Relaxed structures: Pmn21 Cu2ZnSiS4(010) on Pmn21 AgCu2PS4(010)

1 cell of Cu2ZnSiS4(010) on 1 of AgCu2PS4(010), with [001] along [001]; the film is strained by +4.1% and +0.8% in the plane and −2.2% along its normal. The learned potential PET-MAD placed the film on the substrate, for up to three pairs of terminations. DFT then relaxed up to 6 Å on each side of the interface, with the rest of the substrate held and the rest of the film rigid, and the same atoms of each slab alone.

The interface (6 Ag, 24 Cu, 6 P, 48 S, 6 Si and 6 Zn atoms), relaxed in r2SCAN+rVV10:
96
Lattice="6.148 0 0 0 7.5813 0 0 0 50.4" pbc="T T F"
S 5.334 2.127 7.473
S 5.335 5.477 7.485
S 2.015 3.796 7.98
Cu 3.264 1.991 8.272
Cu 3.262 5.6 8.276
P 6.096 3.799 8.38
Ag 6.083 0.015 8.714
S 2.463 0.005 8.896
Ag 3.074 3.795 10.449
S 5.619 3.792 10.441
P 3.051 0.003 10.891
S 5.112 -0.001 11.085
Cu 0.013 1.934 11.614
Cu 0.007 5.644 11.619
S 2.279 1.702 11.788
S 2.275 5.887 11.788
S 5.362 2.115 13.78
S 5.362 5.466 13.78
Cu 3.105 1.875 13.924
Cu 3.105 5.706 13.924
S 2.034 3.791 14.517
P 6.124 3.791 14.725
Ag 0.013 0 14.97
S 2.511 0 15.071
S 5.585 3.791 16.726
Ag 3.087 3.791 16.827
P 3.05 0 17.073
S 5.108 0 17.28
Cu 0.031 1.916 17.874
Cu 0.031 5.666 17.874
S 2.288 1.676 18.018
S 2.288 5.906 18.018
S 5.367 2.117 20.022
S 5.367 5.466 20.023
Cu 3.115 1.882 20.157
Cu 3.116 5.699 20.157
S 2.048 3.791 20.74
P 6.139 3.792 20.974
Ag 0.045 0.002 21.158
S 2.53 0 21.282
Ag 3.135 3.791 23.035
S 5.621 3.791 22.993
P 3.074 0 23.286
S 5.132 -0.001 23.466
Cu 0.044 1.896 24.116
Cu 0.043 5.685 24.119
S 2.301 1.694 24.209
S 2.301 5.887 24.209
Cu 3.128 1.888 26.336
S 5.408 2.03 26.296
S 5.408 5.551 26.297
Cu 3.128 5.693 26.337
S 2.155 3.79 27.18
Si 6.144 3.79 27.31
Zn 0.005 0.001 27.372
S 2.362 0 27.404
Zn 3.091 3.791 29.313
S 5.448 3.79 29.333
Si 3.068 0 29.418
S 5.227 -0.001 29.507
S 2.338 1.781 30.41
Cu 0.056 1.888 30.382
Cu 0.056 5.692 30.383
S 2.338 5.801 30.41
S 5.413 2.01 32.55
Cu 3.13 1.887 32.573
S 5.413 5.57 32.551
Cu 3.134 5.695 32.572
S 2.156 3.791 33.434
Si 0.003 3.79 33.541
Zn 0.025 0 33.641
S 2.377 -0.001 33.64
Zn 3.097 3.79 35.561
S 5.45 3.791 35.561
Si 3.077 0 35.661
S 5.229 0 35.767
Cu 0.059 1.902 36.628
Cu 0.057 5.68 36.628
S 2.338 1.778 36.652
S 2.338 5.803 36.652
Cu 3.128 1.889 38.818
S 5.413 2.011 38.79
S 5.412 5.574 38.792
Cu 3.129 5.699 38.819
S 2.163 3.792 39.666
Si 0.014 3.792 39.77
Zn 0.03 0.001 39.892
S 2.382 0.004 39.873
Zn 3.037 3.797 41.841
S 5.427 3.79 41.79
Si 3.048 0.004 41.931
S 5.221 0 42.05
Cu 0.272 1.857 42.328
Cu 0.271 5.721 42.325
S 2.386 1.775 42.948
S 2.385 5.815 42.95

The strained slab of Pmn21 Cu2ZnSiS4(010) alone (12 Cu, 24 S, 6 Si and 6 Zn atoms), relaxed in r2SCAN+rVV10:
48
Lattice="6.148 0 0 0 7.5813 0 0 0 30.24" pbc="T T F"
S 5.449 2.02 6.764
S 5.449 5.566 6.765
Cu 3.324 1.933 7.364
Cu 3.324 5.652 7.364
S 2.143 3.792 7.67
Si 6.106 3.793 7.788
S 2.343 0.002 7.917
Zn 6.098 0.003 7.875
Zn 3.106 3.792 9.823
S 5.459 3.792 9.844
Si 3.077 0.001 9.947
S 5.229 0.001 10.047
S 2.335 1.783 10.928
Cu 0.053 1.899 10.901
Cu 0.053 5.684 10.902
S 2.335 5.801 10.929
Cu 3.124 1.885 13.092
S 5.407 2.009 13.068
S 5.407 5.568 13.069
Cu 3.128 5.693 13.091
S 2.15 3.789 13.953
Si 6.145 3.788 14.059
Zn 0.018 7.579 14.16
S 2.371 7.579 14.159
Zn 3.091 3.788 16.079
S 5.444 3.789 16.08
Si 3.071 7.579 16.179
S 5.223 7.58 16.285
Cu 0.053 1.9 17.146
Cu 0.051 5.679 17.147
S 2.332 1.776 17.17
S 2.332 5.801 17.17
Cu 3.122 1.887 19.336
S 5.407 2.009 19.308
S 5.406 5.573 19.31
Cu 3.123 5.698 19.338
S 2.157 3.791 20.184
Si 0.008 3.79 20.288
S 2.376 0.002 20.392
Zn 0.024 7.58 20.411
S 5.421 3.788 22.308
Si 3.042 0.002 22.449
Zn 3.031 3.795 22.359
S 5.215 7.58 22.568
Cu 0.266 1.856 22.846
Cu 0.265 5.72 22.843
S 2.38 1.774 23.466
S 2.379 5.814 23.468
